Relaxed structures: SrZnB2O5

One point defect at a time was put into SrZnB2O5: O vacancy (site 3 of 3); H interstitial; Ar interstitial. The perfect cell has 27 atoms. Its lattice was held, and the atoms relaxed.

A neutral O vacancy (site 3 of 3) in SrZnB2O5 (C2), 27-atom cell, relaxed in r2SCAN (VASP):
26
Lattice="5.6804 0 3.7937 3.6606 -4.5435 -3.758 3.6606 4.5435 -3.758" pbc="T T T"
O 8.604 0.61 -5.285
O 5.036 -1.835 -4.403
Sr 6.695 0.051 -3.769
Sr 3.682 -4.464 -3.712
O 5.443 2.802 -3.036
O 8.689 -2.432 -2.675
B 7.525 -2.99 -2.298
B 10.793 1.858 -2.347
B 4.614 1.986 -2.345
O 10.984 0.517 -2.171
O 4.854 0.652 -2.172
Zn 6.71 4.099 -2.154
Zn 3.392 -0.673 -1.865
O 9.613 2.502 -1.904
O 6.521 -2.123 -1.808
Zn 9.525 -0.831 -1.818
O 3.418 2.559 -1.817
O 1.937 0.626 -1.643
O 8.144 0.569 -1.638
B 8.397 1.916 -1.465
B 2.225 1.93 -1.365
B 5.268 -2.633 -1.335
O 7.517 2.747 -0.859
O 4.48 -1.749 -0.667
Sr 6.252 0.072 0.001
O 8.063 -1.908 0.795

A neutral O vacancy (site 3 of 3) in SrZnB2O5 (C2), 27-atom cell, relaxed in PBEsol (VASP):
26
Lattice="5.6409 0 3.773 3.6568 -4.5366 -3.7699 3.6568 4.5366 -3.7699" pbc="T T T"
O 8.569 0.608 -5.316
O 5.026 -1.819 -4.41
Sr 6.668 0.057 -3.799
Sr 3.676 -4.467 -3.72
O 5.425 2.803 -3.061
O 8.671 -2.447 -2.706
B 10.755 1.853 -2.39
B 4.602 1.983 -2.356
B 7.498 -2.991 -2.326
O 10.949 0.507 -2.222
O 4.851 0.645 -2.19
Zn 6.689 4.1 -2.187
Zn 9.484 -0.828 -1.862
Zn 3.382 -0.663 -1.87
O 9.577 2.497 -1.94
O 6.504 -2.118 -1.829
O 3.411 2.556 -1.818
O 8.098 0.561 -1.666
O 1.919 0.621 -1.634
B 8.36 1.913 -1.499
B 5.248 -2.626 -1.353
B 2.217 1.929 -1.361
O 7.483 2.75 -0.886
O 4.469 -1.737 -0.672
Sr 6.227 0.066 -0.019
O 8.031 -1.902 0.762

A neutral H interstitial in SrZnB2O5 (C2), 27-atom cell, relaxed in r2SCAN (VASP):
28
Lattice="5.6804 0 3.7937 3.6606 -4.5435 -3.758 3.6606 4.5435 -3.758" pbc="T T T"
O 9.028 0.387 -5.299
O 4.955 -2.001 -4.417
Sr 6.73 0.326 -3.702
Sr 3.82 -4.477 -3.647
O 5.212 2.479 -3.342
O 8.51 -1.509 -2.889
B 7.655 -2.425 -2.391
B 4.515 1.785 -2.404
B 10.82 1.791 -2.443
O 4.753 0.428 -2.185
O 11.091 0.515 -2.066
O 9.61 2.43 -2.144
O 6.443 -2.008 -1.874
Zn 3.313 -0.836 -1.932
O 3.332 2.416 -1.868
O 1.868 0.492 -1.698
B 5.35 -2.806 -1.411
Zn 9.592 -0.614 -1.445
B 2.152 1.81 -1.427
B 8.501 2.035 -1.365
O 8.151 0.718 -1.288
Zn 5.889 3.028 -0.947
O 4.327 -2.132 -0.839
O 7.816 3.057 -0.803
Sr 6.183 -0.192 -0.038
O 8.05 -2.015 0.59
O 4.305 0.773 1.353
H 3.552 0.231 1.67

A neutral H interstitial in SrZnB2O5 (C2), 27-atom cell, relaxed in PBEsol (VASP):
28
Lattice="5.6409 0 3.773 3.6568 -4.5366 -3.7699 3.6568 4.5366 -3.7699" pbc="T T T"
O 9.097 0.398 -5.401
O 4.91 -2.045 -4.42
Sr 6.719 0.371 -3.687
Sr 3.811 -4.461 -3.648
O 5.177 2.479 -3.352
O 8.507 -1.47 -2.955
B 7.64 -2.393 -2.466
B 10.781 1.768 -2.46
B 4.498 1.787 -2.391
O 4.765 0.43 -2.167
O 9.561 2.396 -2.174
O 11.076 0.498 -2.058
Zn 3.321 -0.839 -1.973
O 6.439 -1.949 -1.918
O 3.31 2.402 -1.849
O 1.857 0.454 -1.694
B 5.367 -2.784 -1.47
Zn 9.562 -0.619 -1.454
B 2.134 1.778 -1.42
B 8.478 2.015 -1.35
O 8.116 0.696 -1.25
Zn 5.882 3.02 -0.976
O 4.318 -2.158 -0.879
O 7.799 3.052 -0.798
Sr 6.145 -0.215 -0.031
O 8.003 -2.034 0.56
O 4.227 0.787 1.253
H 3.387 0.319 1.576

A neutral Ar interstitial in SrZnB2O5 (C2), 27-atom cell, relaxed in r2SCAN (VASP):
28
Lattice="5.6804 0 3.7937 3.6606 -4.5435 -3.758 3.6606 4.5435 -3.758" pbc="T T T"
O 8.582 0.627 -5.645
O 5.499 -1.693 -4.152
Ar 8.707 -1.428 -3.9
Sr 12.815 -0.013 -3.764
Sr 6.701 0.51 -3.779
O 5.262 2.563 -3.351
B 4.414 1.801 -2.588
Zn 6.36 3.841 -2.427
B 10.773 1.856 -2.276
O 3.199 2.378 -2.253
O 4.784 0.55 -2.2
O 10.956 0.521 -2.083
B 7.721 -2.901 -2.018
O 9.549 2.478 -1.959
Zn 3.343 -0.675 -1.668
O 8.931 -2.562 -1.554
O 6.597 -2.201 -1.548
B 8.363 1.88 -1.504
B 5.288 -2.69 -1.447
O 8.196 0.517 -1.437
O 1.92 0.591 -1.314
B 2.277 1.906 -1.256
Zn 9.638 -0.8 -1.201
O 7.392 2.733 -1.15
O 4.445 -1.928 -0.678
Sr 6.263 -0.11 0.079
O 3.992 0.588 0.883
O 8.055 -1.874 0.959

A neutral Ar interstitial in SrZnB2O5 (C2), 27-atom cell, relaxed in PBEsol (VASP):
28
Lattice="5.6409 0 3.773 3.6568 -4.5366 -3.7699 3.6568 4.5366 -3.7699" pbc="T T T"
O 8.548 0.611 -5.675
O 5.51 -1.669 -4.165
Ar 8.65 -1.447 -3.94
Sr 12.761 -0.02 -3.817
Sr 6.684 0.523 -3.802
O 5.244 2.555 -3.382
B 4.399 1.793 -2.606
Zn 6.329 3.838 -2.45
B 10.728 1.864 -2.313
O 3.176 2.365 -2.283
O 4.785 0.545 -2.207
O 10.924 0.526 -2.125
B 7.71 -2.898 -2.042
O 9.501 2.486 -1.992
Zn 3.335 -0.669 -1.675
O 8.923 -2.543 -1.58
O 6.579 -2.205 -1.575
B 5.268 -2.694 -1.473
O 8.149 0.516 -1.468
B 8.318 1.884 -1.527
O 1.915 0.585 -1.283
B 2.271 1.908 -1.259
Zn 9.606 -0.779 -1.245
O 7.346 2.737 -1.156
O 4.428 -1.93 -0.693
Sr 6.238 -0.134 0.042
O 8.009 -1.853 0.918
O 4.003 0.558 0.894
